Relaxed crystal structures

Ta13W3 (Amm2), relaxed in r2SCAN:
{"group": "Amm2", "cell": {"a": 6.524, "b": 9.263, "c": 9.294}, "sites": [["Ta", "2a", 0, 0, 0], ["Ta", "2a", 0, 0, 0.4907], ["Ta", "2b", 0.5, 0, 0.0009], ["Ta", "4c", 0.2528, 0, 0.7436], ["Ta", "4d", 0, 0.244, 0.2455], ["Ta", "4e", 0.5, 0.2445, 0.246], ["Ta", "8f", 0.2528, 0.2467, 0.4962], ["W", "2b", 0.5, 0, 0.4927], ["W", "4c", 0.2518, 0, 0.2474]]}

TiTa4 (R-3m), relaxed in r2SCAN:
{"group": "R-3m", "cell": {"a": 4.648, "c": 14.286}, "sites": [["Ti", "3a", 0, 0, 0], ["Ta", "6c", 0, 0, 0.2015], ["Ta", "6c", 0, 0, 0.3993]]}

Ta2W (I4/mmm), no spin, relaxed in r2SCAN:
{"group": "I4/mmm", "cell": {"a": 3.241, "c": 9.821}, "sites": [["Ta", "4e", 0, 0, 0.3394], ["W", "2a", 0, 0, 0]]}
